Relaxed structures from a DFT study of Al(CH3)2Cl adsorbed on Rh(211)

They can include metastable forms and reference structures, such as a clean host or a free molecule. Learned potentials proposed many of the starting structures, and made any amorphous part.

A slab (AlC2ClH6Rh72), relaxed in rev-vdW-DF2 with the first 36 atoms held:
82
Lattice="10.4379 0 0 -2.0876 10.227 0 0 0 25" pbc="T T F"
Rh 9.394 0.852 6
Rh 7.307 2.557 6
Rh 5.219 4.261 6
Rh 3.131 5.966 6
Rh 1.044 7.67 6
Rh -1.044 9.375 6
Rh 3.479 0 6.778
Rh 1.392 1.704 6.778
Rh -0.696 3.409 6.778
Rh 7.654 5.114 6.778
Rh 5.567 6.818 6.778
Rh 3.479 8.523 6.778
Rh 5.915 0.852 7.556
Rh 3.827 2.557 7.556
Rh 1.74 4.261 7.556
Rh -0.348 5.966 7.556
Rh 8.002 7.67 7.556
Rh 5.915 9.375 7.556
Rh 0 0 8.334
Rh 8.35 1.704 8.334
Rh 6.263 3.409 8.334
Rh 4.175 5.114 8.334
Rh 2.088 6.818 8.334
Rh 0 8.523 8.334
Rh 2.436 0.852 9.112
Rh 0.348 2.557 9.112
Rh 8.698 4.261 9.112
Rh 6.611 5.966 9.112
Rh 4.523 7.67 9.112
Rh 2.436 9.375 9.112
Rh 6.959 0 9.89
Rh 4.871 1.704 9.89
Rh 2.783 3.409 9.89
Rh 0.696 5.114 9.89
Rh -1.392 6.818 9.89
Rh 6.959 8.523 9.89
Rh 7.289 2.548 10.635
Rh 3.12 5.953 10.648
Rh -1.051 9.358 10.635
Rh 9.378 0.839 10.655
Rh 5.203 4.249 10.657
Rh 1.034 7.65 10.656
Rh 1.371 1.681 11.404
Rh 9.722 3.384 11.406
Rh 7.636 5.097 11.4
Rh 5.548 6.799 11.406
Rh 3.465 8.503 11.403
Rh 1.373 10.205 11.4
Rh 5.93 0.849 12.193
Rh 3.839 2.545 12.203
Rh 1.746 4.268 12.175
Rh -0.363 5.976 12.201
Rh 7.996 7.683 12.194
Rh 5.926 9.364 12.21
Rh 8.334 1.728 13.042
Rh 6.267 3.415 13.018
Rh 4.173 5.118 13.041
Rh 2.091 6.818 13.042
Rh -0.004 8.521 13.021
Rh -2.068 10.222 13.032
Rh 2.428 0.848 13.701
Rh 0.351 2.56 13.725
Rh 8.694 4.266 13.701
Rh 6.584 5.933 13.692
Rh 4.511 7.677 13.705
Rh 2.396 9.342 13.688
Rh 4.836 1.668 14.447
Rh 2.746 3.376 14.416
Rh 0.674 5.075 14.416
Rh 6.903 0.005 14.488
Rh 9.033 6.768 14.457
Rh 6.912 8.529 14.481
Al 9.334 0.79 15.187
C 6.062 0.932 16.2
H 5.008 1.393 16.33
Cl 8.07 7.696 16.386
H 6.756 1.654 16.65
H 5.972 0.018 16.813
C 9.725 1.284 17.052
H 0.366 1.179 17.243
H 9.439 2.329 17.249
H 9.182 0.624 17.747

A slab (AlC2ClH6Rh72), relaxed in rev-vdW-DF2 with the first 36 atoms held:
82
Lattice="10.4379 0 0 -2.0876 10.227 0 0 0 25" pbc="T T F"
Rh 9.394 0.852 6
Rh 7.307 2.557 6
Rh 5.219 4.261 6
Rh 3.131 5.966 6
Rh 1.044 7.67 6
Rh -1.044 9.375 6
Rh 3.479 0 6.778
Rh 1.392 1.704 6.778
Rh -0.696 3.409 6.778
Rh 7.654 5.114 6.778
Rh 5.567 6.818 6.778
Rh 3.479 8.523 6.778
Rh 5.915 0.852 7.556
Rh 3.827 2.557 7.556
Rh 1.74 4.261 7.556
Rh -0.348 5.966 7.556
Rh 8.002 7.67 7.556
Rh 5.915 9.375 7.556
Rh 0 0 8.334
Rh 8.35 1.704 8.334
Rh 6.263 3.409 8.334
Rh 4.175 5.114 8.334
Rh 2.088 6.818 8.334
Rh 0 8.523 8.334
Rh 2.436 0.852 9.112
Rh 0.348 2.557 9.112
Rh 8.698 4.261 9.112
Rh 6.611 5.966 9.112
Rh 4.523 7.67 9.112
Rh 2.436 9.375 9.112
Rh 6.959 0 9.89
Rh 4.871 1.704 9.89
Rh 2.783 3.409 9.89
Rh 0.696 5.114 9.89
Rh -1.392 6.818 9.89
Rh 6.959 8.523 9.89
Rh 9.379 0.842 10.635
Rh 5.208 4.247 10.648
Rh 1.039 7.652 10.636
Rh 7.289 2.543 10.656
Rh 3.123 5.947 10.657
Rh -1.054 9.356 10.655
Rh 1.373 1.679 11.404
Rh 9.724 3.386 11.4
Rh 7.638 5.095 11.403
Rh 5.552 6.795 11.406
Rh 3.467 8.501 11.4
Rh 1.371 10.202 11.406
Rh 5.928 0.84 12.201
Rh 3.832 2.564 12.175
Rh 1.726 4.271 12.202
Rh -0.354 5.98 12.194
Rh 7.99 7.679 12.21
Rh 5.928 9.371 12.194
Rh 10.429 0.018 13.032
Rh 8.349 1.7 13.021
Rh 6.263 3.412 13.042
Rh 4.18 5.112 13.041
Rh 2.093 6.823 13.018
Rh 0.026 8.512 13.043
Rh 2.438 0.855 13.724
Rh 0.345 2.548 13.701
Rh 8.675 4.216 13.688
Rh 6.62 5.955 13.705
Rh 4.496 7.637 13.692
Rh 2.441 9.371 13.7
Rh 4.838 1.675 14.416
Rh 2.759 3.366 14.416
Rh 0.667 5.071 14.447
Rh -1.375 6.764 14.489
Rh 6.974 8.479 14.481
Rh 4.824 10.204 14.457
Al -1.093 9.303 15.187
C -0.303 6.122 16.201
H 0.361 5.182 16.328
Cl 5.924 9.444 16.386
H 0.264 6.946 16.654
H -1.18 5.846 16.812
C -0.687 9.796 17.05
H 1.037 0.589 17.247
H 0.398 9.774 17.233
H -1.185 9.107 17.75

A slab (AlC2ClH6Rh72), relaxed in rev-vdW-DF2 with the first 36 atoms held:
82
Lattice="10.4379 0 0 -2.0876 10.227 0 0 0 25" pbc="T T F"
Rh 9.394 0.852 6
Rh 7.307 2.557 6
Rh 5.219 4.261 6
Rh 3.131 5.966 6
Rh 1.044 7.67 6
Rh -1.044 9.375 6
Rh 3.479 0 6.778
Rh 1.392 1.704 6.778
Rh -0.696 3.409 6.778
Rh 7.654 5.114 6.778
Rh 5.567 6.818 6.778
Rh 3.479 8.523 6.778
Rh 5.915 0.852 7.556
Rh 3.827 2.557 7.556
Rh 1.74 4.261 7.556
Rh -0.348 5.966 7.556
Rh 8.002 7.67 7.556
Rh 5.915 9.375 7.556
Rh 0 0 8.334
Rh 8.35 1.704 8.334
Rh 6.263 3.409 8.334
Rh 4.175 5.114 8.334
Rh 2.088 6.818 8.334
Rh 0 8.523 8.334
Rh 2.436 0.852 9.112
Rh 0.348 2.557 9.112
Rh 8.698 4.261 9.112
Rh 6.611 5.966 9.112
Rh 4.523 7.67 9.112
Rh 2.436 9.375 9.112
Rh 6.959 0 9.89
Rh 4.871 1.704 9.89
Rh 2.783 3.409 9.89
Rh 0.696 5.114 9.89
Rh -1.392 6.818 9.89
Rh 6.959 8.523 9.89
Rh 9.386 0.836 10.649
Rh 5.211 4.244 10.638
Rh 1.029 7.659 10.637
Rh 7.298 2.542 10.652
Rh 3.121 5.946 10.654
Rh -1.062 9.36 10.656
Rh 1.377 1.683 11.404
Rh 9.726 3.389 11.404
Rh 7.635 5.091 11.402
Rh 5.547 6.797 11.403
Rh 3.462 8.493 11.406
Rh 1.373 10.204 11.4
Rh 5.911 0.854 12.187
Rh 3.83 2.572 12.177
Rh 1.727 4.263 12.211
Rh -0.341 5.968 12.192
Rh 8.008 7.664 12.205
Rh 5.912 9.386 12.197
Rh 0.005 0.006 13.041
Rh 8.361 1.709 13.023
Rh 6.258 3.403 13.029
Rh 4.204 5.1 13.042
Rh 2.079 6.834 13.041
Rh -0.001 8.519 13.023
Rh 2.44 0.828 13.701
Rh 0.35 2.545 13.703
Rh 8.672 4.229 13.691
Rh 6.614 5.96 13.701
Rh 4.523 7.663 13.719
Rh 2.413 9.356 13.698
Rh 2.773 3.356 14.422
Rh 6.923 8.489 14.419
Rh 4.86 10.205 14.448
Rh 4.859 1.639 14.466
Rh 0.706 5.067 14.479
Rh 8.996 6.799 14.459
Al 3.1 5.855 15.196
C 5.982 1.14 16.168
H 6.796 0.339 16.333
Cl -0.338 6.033 16.383
H 6.434 2.083 16.507
H 5.17 0.802 16.831
C 3.493 6.375 17.054
H 4.578 6.453 17.214
H 3.034 7.354 17.262
H 3.078 5.638 17.759

A slab (AlC2ClH6Rh72), relaxed in rev-vdW-DF2 with the first 36 atoms held:
82
Lattice="10.4379 0 0 -2.0876 10.227 0 0 0 25" pbc="T T F"
Rh 9.394 0.852 6
Rh 7.307 2.557 6
Rh 5.219 4.261 6
Rh 3.131 5.966 6
Rh 1.044 7.67 6
Rh -1.044 9.375 6
Rh 3.479 0 6.778
Rh 1.392 1.704 6.778
Rh -0.696 3.409 6.778
Rh 7.654 5.114 6.778
Rh 5.567 6.818 6.778
Rh 3.479 8.523 6.778
Rh 5.915 0.852 7.556
Rh 3.827 2.557 7.556
Rh 1.74 4.261 7.556
Rh -0.348 5.966 7.556
Rh 8.002 7.67 7.556
Rh 5.915 9.375 7.556
Rh 0 0 8.334
Rh 8.35 1.704 8.334
Rh 6.263 3.409 8.334
Rh 4.175 5.114 8.334
Rh 2.088 6.818 8.334
Rh 0 8.523 8.334
Rh 2.436 0.852 9.112
Rh 0.348 2.557 9.112
Rh 8.698 4.261 9.112
Rh 6.611 5.966 9.112
Rh 4.523 7.67 9.112
Rh 2.436 9.375 9.112
Rh 6.959 0 9.89
Rh 4.871 1.704 9.89
Rh 2.783 3.409 9.89
Rh 0.696 5.114 9.89
Rh -1.392 6.818 9.89
Rh 6.959 8.523 9.89
Rh 3.133 5.952 10.637
Rh 1.027 7.665 10.634
Rh -1.056 9.365 10.648
Rh 9.384 0.845 10.652
Rh 7.3 2.545 10.653
Rh 5.211 4.252 10.652
Rh 1.374 1.682 11.396
Rh 9.723 3.384 11.397
Rh 7.638 5.092 11.398
Rh 5.538 6.804 11.425
Rh 3.461 8.494 11.446
Rh 1.383 10.194 11.412
Rh 5.918 0.836 12.178
Rh 3.826 2.556 12.168
Rh 1.731 4.258 12.184
Rh -0.337 5.945 12.197
Rh 8.004 7.669 12.169
Rh 5.893 9.356 12.188
Rh 10.428 0.003 13.034
Rh 8.35 1.702 13.049
Rh 6.272 3.405 13.035
Rh 4.181 5.095 13.02
Rh 2.064 6.803 12.952
Rh -0.019 8.529 13.007
Rh 2.414 0.852 13.682
Rh 0.339 2.548 13.699
Rh 8.704 4.253 13.701
Rh 6.62 5.949 13.685
Rh 2.413 9.392 13.788
Rh 4.516 7.602 13.93
Rh 6.958 0 14.424
Rh 4.849 1.706 14.405
Rh 2.767 3.351 14.399
Rh 9.011 6.789 14.412
Rh 6.967 8.497 14.411
Rh 0.713 5.136 14.492
Al 2.478 6.975 15.332
C 4.585 7.005 16.055
H 4.897 5.957 16.16
Cl 1.801 8.974 16.183
H 5.429 7.663 16.326
H 0.793 4.85 16.509
C 1.618 5.611 16.618
H 3.871 7.237 16.882
H 2.457 5.044 17.048
H 1.211 6.315 17.363

A slab (AlC2ClH6Rh72), relaxed in rev-vdW-DF2 with the first 36 atoms held:
82
Lattice="10.4379 0 0 -2.0876 10.227 0 0 0 25" pbc="T T F"
Rh 9.394 0.852 6
Rh 7.307 2.557 6
Rh 5.219 4.261 6
Rh 3.131 5.966 6
Rh 1.044 7.67 6
Rh -1.044 9.375 6
Rh 3.479 0 6.778
Rh 1.392 1.704 6.778
Rh -0.696 3.409 6.778
Rh 7.654 5.114 6.778
Rh 5.567 6.818 6.778
Rh 3.479 8.523 6.778
Rh 5.915 0.852 7.556
Rh 3.827 2.557 7.556
Rh 1.74 4.261 7.556
Rh -0.348 5.966 7.556
Rh 8.002 7.67 7.556
Rh 5.915 9.375 7.556
Rh 0 0 8.334
Rh 8.35 1.704 8.334
Rh 6.263 3.409 8.334
Rh 4.175 5.114 8.334
Rh 2.088 6.818 8.334
Rh 0 8.523 8.334
Rh 2.436 0.852 9.112
Rh 0.348 2.557 9.112
Rh 8.698 4.261 9.112
Rh 6.611 5.966 9.112
Rh 4.523 7.67 9.112
Rh 2.436 9.375 9.112
Rh 6.959 0 9.89
Rh 4.871 1.704 9.89
Rh 2.783 3.409 9.89
Rh 0.696 5.114 9.89
Rh -1.392 6.818 9.89
Rh 6.959 8.523 9.89
Rh 9.386 0.842 10.658
Rh 7.298 2.543 10.658
Rh 5.208 4.244 10.656
Rh 3.117 5.947 10.664
Rh 1.031 7.656 10.657
Rh -1.056 9.362 10.655
Rh 1.377 1.684 11.395
Rh 9.727 3.392 11.396
Rh 7.641 5.087 11.4
Rh 5.552 6.796 11.394
Rh 3.464 8.504 11.39
Rh 1.37 10.209 11.397
Rh 5.907 0.858 12.182
Rh 3.811 2.565 12.195
Rh 1.74 4.254 12.231
Rh -0.341 5.956 12.187
Rh 8.01 7.661 12.184
Rh 5.916 9.377 12.176
Rh 8.351 1.704 13.046
Rh 6.262 3.414 13.039
Rh 4.178 5.121 13.029
Rh 2.097 6.822 13.028
Rh 0.007 8.523 13.032
Rh 8.349 10.224 13.045
Rh 2.433 0.825 13.691
Rh 0.326 2.518 13.715
Rh 8.678 4.252 13.698
Rh 6.596 5.961 13.693
Rh 4.52 7.666 13.694
Rh 2.435 9.359 13.69
Rh 4.857 1.644 14.411
Rh 8.996 6.792 14.411
Rh 6.917 8.483 14.415
Rh 4.838 10.182 14.417
Rh 2.792 3.36 14.473
Rh 0.622 5.119 14.489
Al 0.609 3.299 16.129
C 0.637 5.681 16.538
H 1.577 6.25 16.598
H -0.225 6.359 16.676
Cl 2.777 3.028 16.866
H 9.762 1.396 17.232
H 8.786 2.883 17.238
C 9.8 2.484 17.398
H 0.61 5.024 17.437
H -0.346 2.663 18.444
